Relaxed structures: Sr0.5Pb0.5Sn0.75Ti0.25O3/K0.5Ag0.5NbO3 on SrSnO3(001)

Each layer is strained to the substrate's lattice, and an alloy is one ordered cell. In a superlattice, the layers' middles were held while the interfaces relaxed.

Bulk Sr0.5Pb0.5Sn0.75Ti0.25O3, strained in its (001) plane, started from a⁻a⁻c⁻ tilts (Sr0.5Pb0.5Sn0.75Ti0.25O3), relaxed in r2SCAN:
{"group": "P-1", "cell": {"a": 5.723, "b": 5.723, "c": 8.006, "alpha": 90.16, "beta": 90.2, "gamma": 90.0}, "sites": [["O", "2i", 0.0071, 0.9361, 0.2506], ["O", "2i", 0.217, 0.2837, 0.0303], ["O", "2i", 0.2437, 0.2676, 0.4726], ["O", "2i", 0.2614, 0.7505, 0.5316], ["O", "2i", 0.2762, 0.7759, 0.9609], ["O", "2i", 0.4983, 0.4482, 0.7426], ["Pb", "2i", 0.4927, 0.0125, 0.2572], ["Sn", "1a", 0, 0, 0], ["Sn", "1b", 0, 0, 0.5], ["Sn", "1e", 0.5, 0.5, 0], ["Sr", "2i", 0.0145, 0.5029, 0.7446], ["Ti", "1h", 0.5, 0.5, 0.5]]}

A superlattice of the two layers (6 Ag, 5 K, 11 Nb, 72 O, 6 Pb, 10 Sn, 7 Sr and 3 Ti atoms), relaxed in r2SCAN:
120
Lattice="5.723 0 0 0 5.723 0 0.0725 -0.0897 47.7411" pbc="T T T"
Nb 0.001 0.02 0.043
O 4.487 4.155 0.121
O 0.094 0.088 1.973
O 2.768 2.814 2.013
Ag 5.551 2.87 2.022
K 2.814 5.71 1.979
O 4.295 1.413 3.942
Nb 2.632 2.861 3.941
O 4.317 4.31 3.892
Nb 5.541 0.011 3.972
O 1.414 1.446 4.04
O 1.434 4.303 3.985
K 2.812 -0.001 5.945
O 2.927 2.877 5.928
O 5.7 5.708 5.933
Ag 5.6 2.869 5.979
Nb 5.723 0 7.899
O 1.429 1.432 7.899
O 4.295 1.433 7.899
Nb 2.861 2.861 7.899
O 1.428 4.29 7.9
O 4.294 4.291 7.9
K 2.861 0 9.874
O 5.723 0 9.874
O 2.861 2.861 9.874
Ag 5.723 2.861 9.874
Nb 5.723 0 11.849
O 1.429 1.432 11.85
O 4.295 1.433 11.849
Nb 2.861 2.861 11.849
O 1.428 4.29 11.849
O 4.294 4.291 11.849
K 2.862 0 13.824
O 5.723 0 13.824
O 2.862 2.862 13.824
Ag 5.723 2.862 13.824
O 1.398 1.438 15.719
Nb 0.184 0.014 15.794
O 4.257 1.425 15.808
Nb 3.046 2.849 15.804
O 1.418 4.326 15.792
O 4.288 4.26 15.86
K 2.963 -0.019 17.734
O 0.072 0.117 17.782
O 2.667 2.786 17.76
Ag 0.189 2.898 17.757
O 4.451 4.116 19.47
Nb 0.198 0.003 19.747
O 4.152 1.274 19.742
Nb 3.105 2.848 19.722
O 1.597 4.44 19.794
O 1.366 1.462 19.968
O 5.48 5.492 21.642
O 3.113 3.014 21.653
Sr 2.906 0.047 21.77
Ag 0.037 2.938 21.811
O 1.239 1.634 23.357
Sn 5.736 -0.008 23.688
Sn 2.873 2.87 23.723
O 1.706 4.561 23.654
O 4.049 1.184 23.79
O 4.459 4.141 24.046
O 0.306 0.199 25.714
Sr 2.89 5.665 25.749
O 2.579 2.748 25.767
Pb 0.089 2.765 25.754
O 4.251 4.25 27.476
O 4.2 1.397 27.563
Sn 5.731 -0.019 27.722
Ti 2.94 2.846 27.732
O 1.502 4.294 27.865
O 1.427 1.474 27.989
Pb 0.164 2.852 29.65
Sr 2.866 0.035 29.666
O 3.122 2.861 29.661
O 5.386 5.661 29.723
O 1.309 1.547 31.417
O 1.651 4.448 31.488
Sn 5.751 -0.035 31.73
Sn 2.889 2.827 31.73
O 4.127 1.206 31.972
O 4.47 4.107 32.043
O 0.399 0 33.737
O 2.599 2.829 33.791
Pb 5.686 2.779 33.79
Sr 2.912 5.599 33.775
O 4.23 1.347 35.514
O 4.333 4.179 35.48
Sn 5.762 -0.048 35.733
Ti 2.901 2.813 35.733
O 1.468 1.447 35.986
O 1.571 4.279 35.952
Sr 2.889 0.028 37.691
Pb 0.116 2.848 37.677
O 3.203 2.798 37.675
O 5.402 5.627 37.729
O 1.36 1.496 39.399
O 1.659 4.404 39.491
Sn 5.779 -0.055 39.736
Sn 2.903 2.799 39.727
O 4.173 1.203 39.987
O 4.464 4.107 40.058
O 0.428 -0.042 41.737
O 2.707 2.774 41.803
Pb 5.593 2.79 41.814
Sr 2.945 5.587 41.797
O 4.404 4.15 43.513
O 4.313 1.334 43.588
Sn 0.087 -0.066 43.732
Ti 2.838 2.767 43.722
O 1.626 4.242 43.895
O 1.577 1.368 43.969
Sr 2.935 -0.061 45.711
O 3.21 2.854 45.691
Pb 5.653 2.913 45.731
O 5.563 5.485 45.747
O 1.423 1.352 47.507
O 1.606 4.344 47.567
O 4.291 1.178 47.697
Sn 2.921 2.772 47.731
